Relaxed structures: I41/amd Sn(100) on P42/mnm V8N(110)

4 cells of Sn(100) on 2 of V8N(110), with [010] along [001]; the film is strained by +1.2% and −3.7% in the plane and +0.7% along its normal. The learned potential PET-MAD placed the film on the substrate, for up to three pairs of terminations. DFT then relaxed up to 6 Å on each side of the interface, with the rest of the substrate held and the rest of the film rigid, and the same atoms of each slab alone.

The interface (N8Sn32V64), relaxed in r2SCAN+rVV10:
104
Lattice="5.9077 0 0 0 12.2649 0 0 0 35.84" pbc="T T F"
V 0.003 6.124 6.841
V 2.956 6.124 6.841
N 2.946 12.264 7.8
N 5.899 12.264 7.8
V 1.479 4.168 7.961
V 4.433 4.168 7.961
V 1.478 8.097 7.959
V 4.431 8.097 7.959
V 1.469 1.303 8.148
V 4.423 1.303 8.148
N 1.478 6.133 8.051
N 4.432 6.133 8.051
V 1.472 10.957 8.145
V 4.426 10.957 8.145
V 0.001 6.136 9.411
V 2.955 6.136 9.411
V 2.953 3.012 9.56
V 5.907 3.012 9.56
V 2.953 9.249 9.559
V 5.907 9.249 9.559
V 0.001 12.262 9.851
V 2.955 12.262 9.851
V 1.478 4.549 10.97
V 4.432 4.549 10.97
V 1.478 7.716 10.973
V 4.431 7.716 10.973
V 1.477 1.572 11.116
V 4.431 1.572 11.116
V 1.478 10.691 11.117
V 4.431 10.691 11.117
V 0 6.132 12.175
V 2.954 6.132 12.175
V 0 3.141 12.516
V 2.954 3.141 12.516
V 0 9.124 12.516
V 2.954 9.124 12.516
V 0 0 12.718
V 2.954 0 12.718
N 1.477 0 14.094
N 4.431 0.001 14.094
V 1.477 1.911 14.081
V 4.431 1.914 14.089
V 1.477 4.742 14.11
V 4.431 4.74 14.112
N 0 6.133 14.082
N 2.954 6.133 14.082
V 1.477 7.525 14.111
V 4.431 7.524 14.11
V 1.477 10.352 14.09
V 4.431 10.354 14.081
V 0 0.001 15.491
V 2.954 0.001 15.491
V 2.958 3.135 15.672
V 5.904 3.135 15.672
V 0.003 9.132 15.672
V 2.951 9.132 15.672
V 0 6.133 15.983
V 2.954 6.133 15.983
V 1.478 1.568 17.049
V 4.431 10.7 17.049
V 4.431 1.576 17.054
V 1.477 10.691 17.054
V 1.477 4.552 17.225
V 4.431 7.716 17.225
V 4.431 4.63 17.327
V 1.477 7.638 17.326
V 0.002 0.003 18.279
V 2.953 0.003 18.279
V 0.006 3.132 18.478
V 2.95 3.132 18.478
V 2.957 9.137 18.477
V 5.905 9.136 18.477
Sn 1.478 4.86 20.134
Sn 4.431 7.409 20.129
Sn 4.431 1.452 20.226
Sn 1.477 1.556 20.234
Sn 4.431 10.715 20.228
Sn 1.477 10.818 20.23
Sn 4.431 4.579 20.359
Sn 1.477 7.692 20.362
Sn 4.427 1.367 23.193
Sn 1.474 1.683 23.194
Sn 1.476 4.728 23.204
Sn 4.429 7.526 23.198
Sn 4.428 10.57 23.188
Sn 1.474 10.886 23.199
Sn 4.43 4.431 23.288
Sn 1.476 7.821 23.289
Sn 4.436 0.163 26.142
Sn 1.477 2.833 26.143
Sn 4.436 3.229 26.142
Sn 1.477 5.899 26.143
Sn 4.436 6.295 26.142
Sn 1.477 8.965 26.143
Sn 4.436 9.361 26.142
Sn 1.477 12.032 26.143
Sn 4.427 1.33 28.969
Sn 1.472 1.777 28.998
Sn 4.427 4.396 28.969
Sn 1.472 4.843 28.998
Sn 4.427 7.462 28.969
Sn 1.472 7.91 28.998
Sn 4.427 10.528 28.969
Sn 1.472 10.976 28.998

The strained slab of I41/amd Sn(100) alone (Sn32), relaxed in r2SCAN+rVV10:
32
Lattice="5.9077 0 0 0 12.2649 0 0 0 22.4" pbc="T T F"
Sn 4.436 3.039 6.931
Sn 4.436 6.105 6.93
Sn 4.436 9.171 6.932
Sn 4.436 12.238 6.934
Sn 1.482 3.018 6.956
Sn 1.482 6.085 6.955
Sn 1.482 9.15 6.952
Sn 1.482 12.216 6.952
Sn 4.437 1.395 9.678
Sn 1.483 1.666 9.704
Sn 4.437 4.461 9.677
Sn 1.483 4.732 9.705
Sn 4.437 7.527 9.677
Sn 1.483 7.798 9.703
Sn 4.437 10.593 9.679
Sn 1.483 10.865 9.701
Sn 4.44 0.161 12.647
Sn 1.481 2.831 12.648
Sn 4.44 3.227 12.647
Sn 1.481 5.897 12.648
Sn 4.44 6.293 12.647
Sn 1.481 8.964 12.648
Sn 4.44 9.36 12.647
Sn 1.481 12.03 12.648
Sn 4.431 1.328 15.474
Sn 1.475 1.776 15.503
Sn 4.431 4.394 15.474
Sn 1.475 4.842 15.503
Sn 4.431 7.46 15.474
Sn 1.475 7.908 15.503
Sn 4.431 10.527 15.474
Sn 1.475 10.974 15.503

The interface (N8Sn32V64), relaxed in r2SCAN+rVV10:
104
Lattice="5.9077 0 0 0 12.2649 0 0 0 35.84" pbc="T T F"
V 2.949 12.257 6.833
V 5.903 12.257 6.833
V 1.478 1.515 8.002
V 4.431 1.515 8.002
V 1.474 4.389 7.971
V 4.428 4.389 7.971
V 1.476 7.866 7.973
V 4.43 7.866 7.973
V 1.475 10.748 8.002
V 4.429 10.748 8.002
V 2.952 6.128 9.006
V 5.906 6.128 9.006
V 0.001 3.131 9.398
V 2.955 3.131 9.398
V 0 9.13 9.397
V 2.954 9.13 9.397
V 2.952 0.003 9.594
V 5.906 0.003 9.594
V 1.475 4.754 10.915
V 4.428 4.754 10.915
N 2.952 6.134 10.926
N 5.905 6.134 10.926
V 1.476 7.513 10.913
V 4.43 7.513 10.913
V 1.476 1.908 10.961
V 4.43 1.908 10.961
V 1.477 10.354 10.961
V 4.43 10.354 10.961
N 1.476 12.263 11.004
N 4.43 12.263 11.004
V 2.952 -0.001 12.37
V 5.906 -0.001 12.37
V 0 3.141 12.518
V 2.954 3.141 12.518
V 0 9.124 12.518
V 2.954 9.124 12.518
V 0 6.132 12.86
V 2.954 6.132 12.86
V 1.477 1.577 13.952
V 4.431 1.577 13.952
V 1.478 4.543 14.047
V 4.431 4.542 14.049
V 1.478 7.724 14.049
V 4.432 7.723 14.048
V 1.477 10.687 13.952
V 4.431 10.688 13.953
V 0.001 0 15.164
V 2.954 0 15.164
V 0.001 2.982 15.482
V 2.956 2.982 15.482
V 0.002 9.283 15.483
V 2.955 9.283 15.483
V 0.002 6.133 15.674
V 2.956 6.133 15.674
V 1.478 1.323 17.005
V 4.432 1.321 17.015
V 1.48 4.205 17.043
N 1.48 6.133 17.041
N 4.433 6.132 17.041
V 4.433 8.06 17.046
V 1.478 10.943 17.015
V 4.431 10.942 17.006
V 4.434 4.204 17.053
V 1.48 8.06 17.053
N 0.002 0 17.164
N 2.955 0 17.164
V 0.003 6.132 18.375
V 2.957 6.131 18.375
V 0.008 3.007 18.504
V 2.951 3.007 18.504
V 0.004 9.258 18.505
V 2.959 9.258 18.505
Sn 4.433 1.365 20.199
Sn 1.48 10.898 20.214
Sn 1.48 1.51 20.311
Sn 1.48 4.645 20.288
Sn 4.434 4.551 20.278
Sn 4.434 7.621 20.284
Sn 1.481 7.712 20.28
Sn 4.435 10.755 20.306
Sn 4.431 1.389 23.226
Sn 4.431 4.448 23.219
Sn 1.478 4.72 23.225
Sn 4.434 7.51 23.218
Sn 1.48 7.783 23.223
Sn 1.479 10.842 23.234
Sn 1.477 1.672 23.268
Sn 4.433 10.559 23.266
Sn 4.439 0.146 26.162
Sn 1.48 2.817 26.163
Sn 4.439 3.212 26.162
Sn 1.48 5.883 26.163
Sn 4.439 6.279 26.162
Sn 1.48 8.949 26.163
Sn 4.439 9.345 26.162
Sn 1.48 12.015 26.163
Sn 4.43 1.313 28.989
Sn 1.474 1.761 29.018
Sn 4.43 4.379 28.989
Sn 1.474 4.827 29.018
Sn 4.43 7.446 28.989
Sn 1.474 7.893 29.018
Sn 4.43 10.512 28.989
Sn 1.474 10.96 29.018

The interface (N8Sn32V64), relaxed in r2SCAN+rVV10:
104
Lattice="5.9077 0 0 0 12.2649 0 0 0 35.84" pbc="T T F"
V 2.953 2.817 6.908
V 5.907 2.817 6.908
V 0.004 9.435 6.905
V 2.957 9.435 6.905
V 0.001 12.259 6.978
V 2.955 12.259 6.978
V 1.477 4.472 8.102
V 4.431 4.472 8.102
V 1.479 7.788 8.099
V 4.433 7.788 8.099
V 1.48 1.519 8.325
V 4.434 1.519 8.325
V 1.48 10.739 8.323
V 4.434 10.739 8.323
V 2.953 6.132 9.283
V 5.907 6.132 9.283
V 0.002 3.144 9.678
V 2.955 3.144 9.678
V 0.002 9.121 9.676
V 2.956 9.121 9.676
V 0 12.263 9.873
V 2.954 12.263 9.873
V 1.474 4.758 11.223
V 4.428 4.758 11.223
N 2.951 6.133 11.219
N 5.905 6.133 11.219
V 1.476 7.51 11.224
V 4.43 7.51 11.224
N 1.478 -0.001 11.264
N 4.431 -0.001 11.264
V 1.477 1.921 11.268
V 4.431 1.921 11.268
V 1.478 10.343 11.267
V 4.431 10.343 11.267
V 0 0 12.617
V 2.954 0 12.617
V 0 3.141 12.818
V 2.954 3.141 12.818
V 0 9.124 12.818
V 2.954 9.124 12.818
V 0.003 6.135 13.124
V 2.955 6.135 13.124
V 4.427 10.681 14.248
V 1.473 1.585 14.257
V 4.426 1.581 14.253
V 1.486 4.544 14.332
V 4.437 4.541 14.32
V 1.486 7.729 14.326
V 4.44 7.729 14.33
V 1.473 10.682 14.252
V 2.942 12.255 15.485
V 5.899 12.256 15.489
V 0.01 2.99 15.751
V 2.967 2.994 15.758
V 0.017 9.275 15.757
V 2.972 9.275 15.764
V 0.025 6.145 15.873
V 2.976 6.147 15.873
V 4.466 4.215 17.235
V 4.413 1.273 17.297
V 1.497 4.206 17.259
N 1.498 6.149 17.267
N 4.451 6.145 17.275
V 1.511 8.081 17.285
V 4.474 8.075 17.271
V 1.46 1.287 17.419
V 1.458 10.977 17.366
V 4.42 10.962 17.441
N 2.938 12.258 17.487
N 5.886 12.263 17.493
V 0.022 6.128 18.569
V 2.967 6.118 18.564
Sn 3.017 3.017 19.271
Sn 5.907 3.093 19.334
Sn 0.07 9.173 19.368
Sn 2.993 9.167 19.355
Sn 1.244 0.491 20.297
Sn 4.18 11.887 20.375
Sn 1.481 5.573 20.845
Sn 4.429 6.273 20.864
Sn 0.857 10.065 22.241
Sn 4.212 1.442 23.092
Sn 3.9 10.633 23.095
Sn 1.251 0.889 23.219
Sn 4.303 4.42 23.186
Sn 1.342 3.962 23.26
Sn 4.274 7.725 23.27
Sn 1.335 7.262 23.359
Sn 4.275 2.302 26.117
Sn 1.326 2.698 26.116
Sn 4.275 5.368 26.117
Sn 1.326 5.764 26.116
Sn 4.275 8.434 26.117
Sn 1.326 8.83 26.116
Sn 4.275 11.501 26.117
Sn 1.326 11.897 26.116
Sn 1.317 0.799 28.943
Sn 1.317 3.865 28.943
Sn 1.317 6.931 28.943
Sn 1.317 9.997 28.943
Sn 4.269 1.246 28.973
Sn 4.269 4.312 28.973
Sn 4.269 7.379 28.973
Sn 4.269 10.445 28.973
